Relaxed structures: Imm2 Cu2SnTe3(010) on Fd-3m CoCr2O4(110)

2 cells of Cu2SnTe3(010) on 1 of CoCr2O4(110), with [001] along [1-10]; the film is strained by −2.8% and −4.6% in the plane and +3.4% along its normal. The learned potential PET-MAD placed the film on the substrate, for up to three pairs of terminations. DFT then relaxed up to 6 Å on each side of the interface, with the rest of the substrate held and the rest of the film rigid, and the same atoms of each slab alone.

The interface (14 Co, 28 Cr, 8 Cu, 56 O, 4 Sn and 12 Te atoms), relaxed in r2SCAN+rVV10:
122
Lattice="5.8707 0 0 0 8.3025 0 0 0 48" pbc="T T F"
O 2.947 0.71 7.101
O 2.936 5.435 7.487
Cr 2.939 7.324 7.527
Co 2.937 2.014 8.503
O 1.422 3.236 8.815
O 4.452 3.236 8.817
Cr 1.599 5.065 8.891
Cr 4.272 5.063 8.894
O 1.546 7.075 8.858
O 4.326 7.072 8.863
Co 0 8.095 9.114
O 0.002 5.113 10.003
Cr 0.003 3.056 10.08
O 2.934 5.313 10.263
Cr 2.935 7.27 10.347
O 2.935 0.911 10.381
O 0 1.134 10.396
Cr 1.482 1.072 11.737
Cr 4.389 1.073 11.736
O 1.306 3.016 11.718
O 4.564 3.016 11.718
Co 0 6.178 11.712
Co 2.935 4.059 11.787
O 1.574 7.364 11.751
O 4.295 7.364 11.752
O 2.935 0.947 13.071
O 0 1.129 13.071
Cr 0 3.113 13.2
Cr 2.935 7.265 13.2
O 0 5.098 13.328
O 2.935 5.28 13.328
Co 0 0 14.667
Co 2.935 2.076 14.667
O 1.339 3.204 14.667
O 4.532 3.204 14.667
Cr 1.468 5.189 14.667
Cr 4.403 5.189 14.667
O 1.596 7.174 14.667
O 4.275 7.174 14.667
O 0 5.098 16.007
O 2.935 5.28 16.007
Cr 0 3.113 16.135
Cr 2.935 7.265 16.135
O 2.935 0.947 16.264
O 0 1.129 16.264
Cr 1.468 1.038 17.603
Cr 4.403 1.038 17.603
O 1.339 3.023 17.603
O 4.532 3.023 17.603
Co 2.935 4.151 17.603
Co 0 6.227 17.603
O 1.596 7.356 17.603
O 4.275 7.356 17.603
O 2.935 0.947 18.942
O 0 1.129 18.942
Cr 0 3.113 19.07
Cr 2.935 7.265 19.07
O 0 5.098 19.199
O 2.935 5.28 19.199
Co 0 0 20.538
Co 2.935 2.076 20.538
O 1.339 3.204 20.538
O 4.532 3.204 20.538
Cr 1.468 5.189 20.538
Cr 4.403 5.189 20.538
O 1.596 7.174 20.538
O 4.275 7.174 20.538
O 0 5.098 21.877
O 2.935 5.28 21.877
Cr 0 3.113 22.006
Cr 2.935 7.265 22.006
O 2.935 0.947 22.134
O 0 1.129 22.134
Cr 1.469 1.044 23.472
Cr 4.401 1.044 23.473
O 1.332 3.015 23.469
O 4.546 3.014 23.458
Co 2.939 4.112 23.462
Co 5.867 6.201 23.491
O 1.589 7.354 23.465
O 4.275 7.353 23.463
O 2.934 0.933 24.788
O 0.001 1.116 24.836
Cr 2.933 7.272 24.902
Cr 5.869 3.103 25
O 5.863 5.108 25.138
O 2.924 5.296 25.052
O 4.422 3.239 26.224
O 1.388 3.25 26.318
O 4.271 7.155 26.342
Co 0.011 8.202 26.334
Co 2.925 2.101 26.436
Cr 1.526 5.131 26.395
Cr 4.331 5.093 26.379
O 1.636 7.182 26.402
O 2.926 5.356 27.734
Cr 3.017 7.405 27.77
O 2.935 0.923 27.896
Te 0.078 3.243 28.982
Cu 1.513 1.135 29.211
Cu 1.602 5.259 29.246
Te 5.853 7.367 29.179
Te 2.718 1.262 31.548
Sn 4.712 3.296 31.461
Te 2.746 5.342 31.555
Sn 4.574 7.476 31.677
Cu 1.562 1.243 33.81
Cu 1.552 5.339 33.811
Te 0.114 3.289 33.939
Te 0.195 7.443 33.995
Te 3.087 1.219 35.847
Te 3.087 5.37 35.847
Cu 4.483 3.294 35.973
Cu 4.483 7.445 35.973
Te 5.711 3.296 38.195
Te 5.711 7.447 38.195
Sn 1.743 1.221 38.308
Sn 1.743 5.372 38.308
Cu 4.003 3.294 40.024
Cu 4.003 7.445 40.024
Te 2.86 1.22 40.821
Te 2.86 5.372 40.821

The strained slab of Imm2 Cu2SnTe3(010) alone (8 Cu, 4 Sn and 12 Te atoms), relaxed in r2SCAN+rVV10:
24
Lattice="5.8707 0 0 0 8.3025 0 0 0 25.6" pbc="T T F"
Te 5.848 3.287 6.91
Te 5.848 7.438 6.91
Cu 1.093 1.211 7.738
Cu 1.093 5.362 7.738
Sn 4.681 3.288 9.394
Sn 4.681 7.439 9.394
Te 2.78 1.212 9.572
Te 2.78 5.364 9.572
Cu 1.544 1.212 11.787
Te 0.146 3.287 11.828
Cu 1.544 5.363 11.787
Te 0.146 7.439 11.828
Te 3.112 1.212 13.757
Te 3.112 5.363 13.757
Cu 4.509 3.286 13.882
Cu 4.509 7.438 13.882
Te 5.737 3.288 16.105
Te 5.737 7.439 16.105
Sn 1.768 1.214 16.218
Sn 1.768 5.365 16.218
Cu 4.029 3.287 17.933
Cu 4.029 7.438 17.933
Te 2.886 1.213 18.731
Te 2.886 5.364 18.731
